Relaxed surfaces of Cu2HgPbTe4 (I-42m)

Miller indices refer to the conventional cell with roughly a = 6.3 Å, c = 12.4 Å. A slab's termination, or an adsorbate's site, needn't be the most stable one. Unless it was free, the lattice is the bulk crystal's, which may come from another functional.

A (112) slab (6 Cu, 3 Hg, 3 Pb and 12 Te atoms), relaxed in r2SCAN+rVV10 with the first 8 atoms held:
24
Lattice="7.6652 0 0 0 8.8373 0 0 0 22.697" pbc="T T F"
Hg 2.571 0 10.821
Cu 6.403 2.209 10.821
Pb 2.571 4.419 10.821
Cu 6.403 6.628 10.821
Te 7.502 0 11.519
Te 7.43 4.419 11.621
Te 4.067 2.147 11.876
Te 4.067 6.69 11.876
Pb 5.207 0 6.567
Cu 1.322 2.163 7.823
Te 2.39 4.419 7.767
Hg 5.161 4.419 7.831
Cu 1.322 6.675 7.823
Te 2.563 0 7.955
Te 6.529 2.072 8.248
Te 6.529 6.765 8.248
Pb 7.623 0 14.441
Cu 3.817 2.233 14.419
Cu 3.817 6.604 14.419
Hg 7.54 4.419 14.528
Te 4.807 0 15.217
Te 4.845 4.419 15.249
Te 1.465 2.25 15.444
Te 1.465 6.588 15.444

A (102) slab (10 Cu, 5 Hg, 5 Pb and 20 Te atoms), relaxed in r2SCAN+rVV10:
40
Lattice="6.2489 0 0 0 17.6952 0 0 0 23.7048" pbc="T T F"
Te 4.538 4.282 7.217
Te 4.607 13.272 7.213
Pb 2.699 15.601 7.158
Te 4.815 9.247 7.329
Te 4.757 17.688 7.669
Hg 3.703 6.848 7.888
Cu 3.546 2.142 8.085
Cu 3.428 11.217 8.061
Te 1.529 1.864 9.523
Cu 6.124 8.932 9.489
Te 1.38 11.02 9.456
Pb 0.023 4.391 9.551
Hg 5.97 13.533 9.571
Te 1.49 6.946 9.696
Cu 6.2 17.513 9.756
Te 1.611 15.589 9.929
Te 4.684 8.679 11.617
Cu 3.077 6.678 11.681
Te 4.597 17.512 11.755
Hg 3.095 2.227 11.852
Pb 3.019 11.075 11.852
Te 4.597 4.638 11.95
Cu 3.077 15.472 12.023
Te 4.684 13.471 12.088
Te 1.611 6.561 13.776
Cu 6.2 4.636 13.949
Te 1.49 15.204 14.009
Hg 5.97 8.617 14.134
Pb 0.023 0.063 14.154
Te 1.529 2.591 14.182
Te 1.38 11.129 14.249
Cu 6.124 13.218 14.216
Cu 3.546 2.313 15.62
Cu 3.428 10.933 15.643
Hg 3.703 15.302 15.817
Te 4.757 4.462 16.036
Te 4.815 12.903 16.376
Te 4.538 0.172 16.487
Pb 2.699 6.549 16.547
Te 4.607 8.878 16.492

A (110) slab (6 Cu, 3 Hg, 3 Pb and 12 Te atoms), relaxed in r2SCAN+rVV10 with the first 8 atoms held:
24
Lattice="7.6652 0 0 -2.5709 7.2212 0 0 0 25.5287" pbc="T T F"
Te 6.169 1.056 11.629
Cu 3.833 0 11.691
Cu -1.285 3.611 11.691
Te 1.051 4.666 11.753
Pb 0 0 13.9
Te 2.806 0.8 13.9
Hg 2.547 3.611 13.9
Te 5.282 4.309 13.9
Te 6.074 1.122 7.066
Te 1.082 4.644 7.146
Cu -0.981 3.41 7.834
Cu 1.553 7.002 7.834
Hg 7.47 0.137 9.193
Pb 2.515 3.633 9.437
Te 2.598 0.716 9.572
Te 5.291 4.533 9.572
Cu -1.273 3.615 16.111
Te 1.112 4.623 16.08
Cu 1.262 7.208 16.111
Te 6.177 1.05 16.192
Hg -2.107 6.894 17.759
Te 2.867 0.863 18.312
Te 5.243 4.231 18.312
Pb 2.316 3.774 18.681

A (211) slab (8 Cu, 4 Hg, 4 Pb and 16 Te atoms), relaxed in r2SCAN+rVV10 with the first 12 atoms held:
32
Lattice="7.6652 0 0 0.0237 11.6984 0 0 0 24.9897" pbc="T T F"
Te 5.377 7.614 10.659
Pb 2.571 8.355 10.961
Te 3.622 3.224 11.186
Cu 1.285 4.178 11.643
Te 2.758 11.051 12.061
Hg 0 0 12.325
Te 1.074 6.52 12.665
Cu 6.403 7.521 13.006
Te 0.259 2.602 13.386
Pb 5.118 3.343 13.688
Te 6.192 9.91 13.914
Cu 3.856 10.864 14.37
Te 3.33 4.253 7.271
Pb 7.517 1.748 7.762
Te 2.885 1.523 7.932
Cu 1.573 5.687 8.357
Te 1.251 8.172 8.388
Hg 4.92 5.144 9.424
Cu 6.881 9.219 9.44
Te 7.588 4.153 9.476
Te 6.297 11.639 9.841
Cu 3.837 0.864 10.283
Te 5.397 6.022 14.809
Te 3.431 1.498 15.286
Hg 2.251 6.726 15.298
Cu 1.135 2.698 15.792
Cu 7.452 5.077 15.787
Te 2.812 9.324 16.117
Pb 7.581 9.654 16.627
Hg 5.624 1.298 16.771
Te 1.753 4.749 17.177
Te 0.411 0.836 17.537

A (213) slab (20 Cu, 10 Hg, 10 Pb and 40 Te atoms), relaxed in r2SCAN+rVV10 with the first 30 atoms held:
80
Lattice="13.973 0 0 -2.7946 15.0735 0 0 0 26.126" pbc="T T F"
Te 11.857 5.052 10.885
Te 10.46 12.589 10.885
Hg 2.795 3.109 11.274
Hg 1.397 10.645 11.274
Te 0.757 1.209 11.729
Te -0.64 8.746 11.729
Te 2.116 5.764 11.949
Cu 4.192 7.266 11.855
Te 0.718 13.301 11.949
Cu 2.795 14.802 11.855
Pb 6.987 3.886 12.436
Pb 5.589 11.423 12.436
Te 4.832 1.964 12.857
Te 3.434 9.501 12.857
Cu 9.781 0.506 13.016
Cu 8.384 8.043 13.016
Te 6.268 6.606 13.208
Te 4.871 14.143 13.208
Hg 11.178 4.663 13.597
Hg 9.781 12.2 13.597
Te 9.141 2.763 14.051
Te 7.744 10.3 14.051
Cu 0 1.283 14.177
Cu -1.397 8.82 14.177
Te 10.499 7.318 14.271
Te 9.102 14.855 14.271
Pb 1.397 5.44 14.758
Pb 0 12.977 14.758
Te 13.216 3.519 15.18
Te 11.818 11.055 15.18
Pb 2.805 8.221 7.25
Pb 4.05 0.658 7.289
Te -1.329 9.283 7.429
Cu -0.133 11.42 8.005
Te 0.2 7.019 8.118
Te -0.837 13.803 8.199
Te 3.17 3.275 8.473
Te 2.256 10.825 8.57
Cu 5.196 4.63 8.988
Cu 4.012 12.519 8.994
Te 4.644 7.093 9.326
Te 3.276 14.849 9.342
Te 7.609 4.166 9.516
Hg 6.576 9.025 9.512
Te 6.33 11.79 9.494
Hg 8.244 1.435 9.586
Pb 12.945 2.464 9.664
Pb 11.266 9.859 10.033
Cu 9.548 5.622 10.139
Cu 8.215 13.283 10.144
Te 8.983 8.027 10.511
Te 10.665 0.643 10.578
Cu 0.022 6.57 10.661
Cu -1.384 14.047 10.672
Cu 4.396 2.303 15.344
Te 2.232 0.762 15.436
Cu 2.886 9.633 15.355
Te 0.737 8.201 15.493
Hg 5.507 6.437 15.989
Hg 4.359 14.242 16.04
Te 2.264 11.945 16.264
Te 3.525 4.43 16.392
Cu 6.893 10.425 16.446
Cu 8.262 2.899 16.461
Te 4.831 8.981 16.838
Te 6.169 1.534 16.976
Pb 9.567 7.105 17.041
Pb 8.172 14.655 17.061
Cu 11.88 3.97 17.22
Hg -1.971 14.745 17.395
Te 7.54 5.121 17.471
Te 6.151 12.649 17.481
Cu 11.063 11.176 17.632
Cu 0.54 11.264 17.84
Te 10.229 2.258 17.95
Hg -0.711 8.293 17.917
Te 8.916 9.803 17.86
Te 11.759 6.034 18.607
Te 10.231 13.381 18.769
Te -1.138 10.537 19.418

A (101) slab (12 Cu, 6 Hg, 6 Pb and 24 Te atoms), relaxed in r2SCAN+rVV10:
48
Lattice="6.2489 0 0 0 13.999 0 0 0 31.1954" pbc="T T F"
Te 3.363 6.102 7.848
Te 1.831 11.91 7.952
Hg 0.214 13.972 8.521
Cu 3.206 3.937 9.072
Te 4.467 1.65 9.242
Cu 0.73 10.026 9.179
Te 1.79 7.722 9.54
Pb 5.915 5.531 9.692
Pb 3.519 12.822 10.285
Te 4.859 9.999 10.492
Te 1.469 3.353 10.791
Cu 6.052 1.429 11.349
Cu 3.254 8.277 11.577
Te 1.361 13.58 12.242
Te 4.839 6.444 12.275
Hg 6.208 11.157 12.659
Hg 3.134 4.313 12.816
Te 4.5 1.872 13.373
Te 1.604 8.941 13.382
Cu 2.947 0.013 14.241
Cu 0.148 7.028 14.223
Te 4.669 12.184 14.844
Te 1.646 5.151 15.055
Pb 0.013 2.771 15.524
Pb 3.138 9.859 15.672
Te 4.771 7.479 16.14
Te 1.545 0.446 16.352
Cu 3.273 5.602 16.972
Cu 6.071 12.617 16.954
Te 4.728 3.689 17.813
Te 1.375 10.758 17.823
Hg 0.009 8.317 18.379
Hg 3.083 1.473 18.536
Te 1.714 6.186 18.921
Te 4.485 13.049 18.953
Cu 0.13 4.354 19.619
Cu 2.927 11.201 19.847
Te 4.593 9.277 20.405
Te 1.734 2.631 20.703
Pb 0.394 13.808 20.91
Pb 2.79 7.099 21.503
Te 4.914 4.908 21.655
Cu 3.854 2.604 22.017
Te 1.342 10.98 21.954
Cu 0.081 8.693 22.124
Hg 3.338 12.657 22.674
Te 4.955 0.721 23.243
Te 0.238 6.528 23.348

A (215) slab (12 Cu, 6 Hg, 6 Pb and 24 Te atoms), relaxed in r2SCAN+rVV10 with the first 19 atoms held:
48
Lattice="11.6984 0 0 -3.3535 11.2075 0 0 0 25.6875" pbc="T T F"
Pb 1.685 2.23 10.941
Te 8.53 6.788 10.919
Te 10.687 3.342 11.016
Cu 0.842 9.825 11.407
Te -1.546 10.66 11.825
Hg 3.354 6.214 11.874
Te 0.751 7.305 11.87
Cu 5.865 2.602 12.34
Te 3.523 3.548 12.784
Pb 5.022 10.197 12.806
Te 5.68 0.102 12.881
Cu 7.534 6.585 13.273
Hg 10.045 2.973 13.739
Te 7.442 4.065 13.735
Te 5.145 7.419 13.691
Cu -2.496 10.569 14.206
Te 10.214 0.307 14.65
Pb 0.016 6.957 14.672
Te 9.018 8.069 14.747
Te -0.037 5.736 7.877
Te 2.297 2.45 8.091
Cu 2.293 4.939 8.39
Pb 7.046 5.571 8.593
Pb -0.873 8.386 8.581
Hg 4.734 1.426 8.804
Te 1.712 9.878 8.939
Te 4.2 6.375 9.17
Cu 3.952 8.835 9.237
Te 5.655 10.561 9.774
Te 6.759 2.914 9.945
Cu 8.985 1.81 10.1
Cu -0.804 5.891 10.332
Hg 8.026 9.483 10.493
Cu 2.621 3.167 15.158
Te 0.282 4.207 15.388
Hg 2.368 10.639 15.585
Te 2.002 0.838 15.999
Cu 4.222 7.254 16.106
Pb 6.652 3.571 16.52
Te 4.005 4.761 16.633
Te 1.837 8.117 16.587
Cu 6.054 11.196 17.032
Hg 7.786 7.232 17.192
Cu 10.513 3.509 17.282
Te 7.052 0.879 17.535
Te 5.603 8.747 17.712
Te -0.21 1.274 17.847
Te 8.632 4.811 18.265

A (105) slab (20 Cu, 10 Hg, 10 Pb and 40 Te atoms), relaxed in r2SCAN+rVV10 with the first 26 atoms held:
80
Lattice="12.4979 0 0 -3.1245 16.8312 0 0 0 26.1029" pbc="T T F"
Cu 0 0.596 11.307
Cu 6.249 0.596 11.307
Te 1.518 2.571 11.917
Te 7.767 2.571 11.917
Pb 3.124 7.562 11.889
Pb 9.373 7.562 11.889
Te 1.518 12.553 11.861
Te 7.767 12.553 11.861
Cu 0 14.527 12.47
Cu 6.249 14.527 12.47
Te -1.518 9.734 12.991
Te 4.731 9.734 12.991
Hg 0 4.662 13.051
Hg 6.249 4.662 13.051
Te 1.606 16.421 13.112
Te 7.855 16.421 13.112
Cu 3.124 11.627 13.633
Cu 9.373 11.627 13.633
Pb 3.124 1.762 14.214
Pb 9.373 1.762 14.214
Te 1.518 6.753 14.186
Te 7.767 6.753 14.186
Te -1.606 13.602 14.242
Te 4.643 13.602 14.242
Cu 0 8.727 14.796
Cu 6.249 8.727 14.796
Pb 5.575 4.166 7.138
Te 10.348 6.771 7.418
Te 3.986 6.805 7.453
Te 1.944 4.881 8.193
Te 8.307 4.815 8.311
Te -1.892 11.141 8.414
Te 4.473 11.172 8.389
Cu 9.564 8.859 8.484
Cu 3.315 8.974 8.6
Cu 6.231 6.21 9.031
Cu -0.074 6.336 8.957
Pb 2.536 13.34 9.163
Pb 8.74 13.381 9.171
Te 11.326 1.769 9.257
Te 5.015 1.88 9.328
Hg 3.034 0.105 9.474
Hg 6.327 16.785 9.595
Te 1.199 8.42 9.808
Te 7.446 8.373 9.77
Cu 3.066 3.556 10.11
Cu 9.508 3.373 10.198
Hg -0.308 10.828 10.636
Hg 5.999 10.771 10.647
Te 4.439 15.248 10.669
Te -1.778 15.256 10.668
Te 11.022 5.33 10.842
Te 4.718 5.343 10.896
Te 4.717 3.979 15.205
Te 11.024 3.991 15.262
Te 1.353 10.89 15.433
Te 7.559 10.914 15.437
Hg 9.072 15.335 15.466
Hg 2.867 15.376 15.458
Cu 9.509 5.949 15.9
Cu 3.063 5.763 15.993
Te 1.202 0.905 16.296
Te 7.445 0.942 16.333
Hg 9.443 9.37 16.506
Hg 3.046 9.223 16.641
Te 5.016 7.435 16.772
Te -1.177 7.557 16.843
Pb -0.587 12.79 16.932
Pb 5.619 12.802 16.939
Cu -0.074 2.987 17.149
Cu 6.227 3.103 17.069
Cu 3.312 0.331 17.504
Cu 9.566 0.472 17.621
Te 1.342 14.962 17.715
Te 7.495 15.029 17.693
Te 8.301 4.507 17.783
Te 1.947 4.437 17.912
Te 3.989 2.504 18.648
Te 10.343 2.561 18.687
Pb 5.573 5.148 18.965

A (105) slab (20 Cu, 10 Hg, 10 Pb and 40 Te atoms), relaxed in r2SCAN+rVV10:
80
Lattice="6.2489 0 0 0 33.6623 0 0 0 26.1682" pbc="T T F"
Te 4.031 20.718 7.324
Te 0.938 3.633 7.459
Te 1.941 18.905 8.105
Pb 0.017 30.328 8.212
Hg 4.125 32.265 8.194
Te 5.024 1.902 8.312
Te 4.501 25.071 8.404
Cu 3.387 22.84 8.493
Te 1.477 7.974 8.568
Cu 0.366 5.738 8.679
Cu 6.083 20.212 8.821
Cu 2.941 3.298 9.055
Te 4.75 15.722 9.099
Pb 4.273 12.904 9.324
Te 1.525 32.473 9.573
Te 1.307 22.126 9.706
Te 4.513 5.117 9.929
Cu 3.027 17.459 9.904
Hg 3.482 27.072 10.015
Hg 0.452 10.057 10.053
Cu 6.113 0.699 10.272
Te 1.454 12.644 10.467
Te 4.628 29.537 10.627
Te 4.626 19.311 10.741
Pb 6.156 24.413 10.741
Pb 3.13 7.432 10.926
Te 1.527 2.513 11.051
Cu 5.982 14.573 11.075
Cu 2.976 31.398 11.413
Te 1.516 16.387 11.662
Hg 3.115 21.434 11.829
Te 4.585 9.771 11.911
Te 1.433 26.631 11.894
Te 4.684 33.242 12.039
Hg 6.171 4.513 12.211
Cu 2.902 11.697 12.405
Cu 6.061 28.539 12.521
Pb 0.074 18.586 12.921
Te 4.521 13.616 12.992
Te 4.521 23.58 12.996
Pb 3.199 1.769 13.247
Te 1.397 6.739 13.176
Te 1.396 30.437 13.172
Cu 2.937 25.478 13.647
Cu 6.027 8.658 13.763
Hg 3.047 15.841 13.957
Te 1.559 20.775 14.129
Te 1.46 10.583 14.257
Te 4.557 27.386 14.274
Hg 6.24 32.583 14.34
Te 4.64 3.968 14.506
Cu 6.101 22.618 14.755
Cu 2.857 5.781 15.093
Te 4.651 17.841 15.117
Pb 0.006 12.923 15.242
Te 1.502 1.043 15.427
Pb 3.032 29.604 15.427
Te 1.503 24.48 15.542
Te 4.578 7.71 15.701
Cu 2.989 19.656 15.896
Hg 3.577 10.298 16.115
Te 1.389 15.237 16.24
Hg 0.358 26.945 16.153
Cu 6.151 2.896 16.264
Te 4.431 31.891 16.462
Te 4.649 21.543 16.595
Pb 1.149 7.451 16.844
Te 1.625 4.633 17.069
Cu 6.065 17.056 17.113
Cu 2.959 0.143 17.347
Cu 3.491 14.617 17.489
Te 4.602 12.38 17.6
Cu 0.262 31.177 17.675
Te 1.377 28.946 17.764
Te 1.9 18.452 17.856
Hg 1 21.751 17.974
Pb 3.141 23.688 17.956
Te 5.065 1.449 18.063
Te 4.062 16.721 18.709
Te 0.907 33.298 18.845

A (305) slab (28 Cu, 14 Hg, 14 Pb and 56 Te atoms), relaxed in r2SCAN+rVV10:
112
Lattice="6.2489 0 0 0 48.8727 0 0 0 25.6385" pbc="T T F"
Te 4.615 4.358 7.279
Te 4.083 9.4 7.301
Pb 5.98 22.478 7.749
Pb 2.689 46.908 7.793
Hg 3.484 6.746 7.949
Te 1.57 20.133 8.036
Te 4.635 44.621 8
Te 4.783 0.125 8.135
Te 1.778 24.621 8.095
Te 1.743 10.657 8.185
Cu 3.587 2.314 8.317
Te 2.02 16.136 8.308
Te 4.848 40.655 8.404
Te 4.526 35.705 8.728
Cu 0.508 18.048 9.031
Cu 6.212 25.953 8.982
Cu 3.444 42.648 9.016
Cu 6.046 9.158 9.085
Pb 2.672 29.55 9.17
Hg 3.703 38.324 9.157
Hg 0.151 14.732 9.502
Te 4.83 31.537 9.465
Pb 6.224 4.516 9.725
Te 1.286 7.11 9.659
Te 1.597 2.073 9.791
Cu 3.521 33.657 9.798
Te 4.264 27.051 9.949
Cu 6.22 0.108 10.233
Hg 2.955 20.69 10.324
Cu 3.147 24.733 10.26
Te 4.649 18.175 10.389
Te 1.399 42.609 10.413
Hg 5.927 45.08 10.362
Te 4.79 22.793 10.464
Cu 6.13 40.543 10.597
Te 1.64 47.09 10.57
Cu 3.096 16.107 10.654
Pb 2.868 11.451 10.919
Pb 0.017 36.065 11.025
Te 1.512 38.602 10.973
Te 4.51 13.995 11.231
Te 4.724 9.224 11.289
Te 1.498 33.549 11.253
Cu 3.079 7.253 11.549
Cu 6.143 31.544 11.655
Hg 0.004 27.375 11.886
Te 4.523 5.173 12.01
Te 1.609 29.671 11.963
Hg 3.071 2.74 12.116
Te 4.63 0.36 12.225
Te 1.453 24.893 12.151
Cu 0.056 22.816 12.52
Te 4.701 40.506 12.749
Cu 3.096 47.24 12.666
Te 1.641 16.076 12.791
Pb 6.191 18.444 12.819
Te 1.641 20.812 12.847
Pb 3.002 42.88 12.819
Te 4.701 45.254 12.89
Cu 3.096 38.521 12.972
Cu 0.056 14.071 13.119
Te 4.63 36.527 13.414
Te 1.453 11.994 13.487
Hg 3.071 34.147 13.522
Te 4.523 31.714 13.628
Te 1.609 7.217 13.676
Hg 0.004 9.512 13.752
Cu 6.143 5.344 13.983
Cu 3.079 29.635 14.089
Te 4.724 27.664 14.349
Te 1.498 3.339 14.386
Te 4.51 22.893 14.408
Pb 0.017 0.822 14.614
Pb 2.868 25.437 14.719
Te 1.512 47.158 14.666
Cu 3.096 20.781 14.984
Cu 6.13 45.217 15.041
Te 1.64 38.671 15.069
Te 4.79 14.094 15.174
Te 4.649 18.712 15.249
Te 1.399 43.151 15.226
Hg 2.955 16.198 15.315
Hg 5.927 40.68 15.277
Cu 3.147 12.155 15.379
Cu 6.22 36.78 15.406
Te 4.264 9.837 15.689
Cu 3.521 3.231 15.84
Te 1.597 34.814 15.848
Pb 6.224 32.371 15.913
Te 1.286 29.778 15.98
Hg 0.151 22.156 16.137
Te 4.83 5.351 16.174
Pb 2.672 7.337 16.469
Hg 3.703 47.436 16.481
Cu 0.508 18.84 16.607
Cu 6.046 27.73 16.554
Cu 3.444 43.112 16.623
Cu 6.212 10.935 16.656
Te 4.526 1.183 16.911
Te 4.848 45.105 17.234
Te 2.02 20.752 17.331
Cu 3.587 34.573 17.322
Te 1.778 12.267 17.543
Te 1.743 26.231 17.453
Te 4.783 36.763 17.503
Te 1.57 16.755 17.602
Te 4.635 41.139 17.638
Hg 3.484 30.141 17.689
Pb 2.689 38.853 17.845
Pb 5.98 14.41 17.89
Te 4.083 27.488 18.337
Te 4.615 32.53 18.36

A (111) slab (10 Cu, 5 Hg, 5 Pb and 20 Te atoms), relaxed in r2SCAN+rVV10 with the first 16 atoms held:
40
Lattice="8.8373 0 0 -4.4187 13.2834 0 0 0 24.2868" pbc="T T F"
Cu -2.209 8.125 10.335
Cu 2.209 8.125 10.335
Te 0 9.372 10.709
Te 4.419 9.331 10.826
Hg 0 4.437 11.377
Pb 4.419 4.437 11.377
Te 2.147 6.164 11.986
Te 6.69 6.164 11.986
Cu 2.209 0.749 12.419
Cu 6.628 0.749 12.419
Te 0 1.995 12.793
Te 4.419 1.954 12.91
Pb 0 10.344 13.461
Hg 4.419 10.344 13.461
Te -2.271 12.071 14.07
Te 2.271 12.071 14.07
Pb 0 5.981 6.759
Te -2.126 7.769 7.807
Te 2.126 7.769 7.807
Hg 4.419 6.237 7.923
Te 4.419 3.486 8.528
Te 0 3.647 8.661
Pb 4.419 11.482 8.745
Cu 2.171 2.412 8.896
Cu 6.667 2.412 8.896
Te 2.031 0.123 9.916
Te 6.806 0.123 9.916
Hg 0 12.049 9.905
Cu -2.237 6.754 14.468
Cu 2.237 6.754 14.468
Te 0 7.903 15.009
Te 4.419 7.978 14.961
Pb 0 3.129 15.492
Hg 4.419 3.025 15.643
Te 2.265 4.797 16.113
Te 6.573 4.797 16.113
Cu 2.203 0.03 16.225
Cu 6.634 0.03 16.225
Te 0 0.737 17.134
Te 4.419 0.66 17.11

A (215) slab (12 Cu, 6 Hg, 6 Pb and 24 Te atoms), relaxed in r2SCAN+rVV10 with the first 19 atoms held:
48
Lattice="11.6984 0 0 -3.3535 11.2075 0 0 0 25.609" pbc="T T F"
Hg 10.029 4.727 10.941
Te 7.427 5.818 10.937
Te 5.13 9.173 10.892
Cu 0.842 1.115 11.407
Te 10.199 2.061 11.851
Pb 0 8.711 11.874
Te -2.696 9.823 11.948
Cu 2.511 5.099 12.34
Hg 5.022 1.487 12.806
Te 2.42 2.578 12.803
Te 0.123 5.933 12.758
Cu 4.18 9.082 13.273
Pb 6.691 5.47 13.739
Te 1.838 10.028 13.717
Te 3.995 6.582 13.814
Cu 9.203 1.858 14.206
Te 6.814 2.692 14.623
Hg 8.36 9.454 14.672
Te 5.758 10.545 14.668
Pb 1.725 4.158 7.553
Te 8.059 8.121 7.867
Te -1.016 4.922 8.211
Hg -2.839 10.595 8.18
Cu -1.255 7.432 8.341
Te 0.656 8.998 8.934
Te 1.849 1.508 9.063
Cu 4.056 0.294 9.27
Pb 8.761 0.696 9.606
Hg 3.078 7.831 9.632
Te 3.341 5.089 9.896
Te 5.961 1.698 10.113
Cu 5.681 4.199 10.161
Cu 7.543 8.357 10.395
Cu -0.72 5.755 15.179
Te 8.643 6.797 15.462
Pb 1.691 2.226 15.711
Te 10.393 3.363 15.92
Cu 0.861 9.707 16.05
Te -1.51 10.62 16.483
Hg 3.207 6.134 16.59
Te 0.667 7.252 16.723
Cu 6.096 2.545 17.032
Te 2.536 11.198 17.299
Te 3.713 3.464 17.421
Cu 7.209 5.939 17.362
Pb 5.405 10.436 17.631
Te 8.186 3.734 17.976
Te 5.324 7.437 17.957
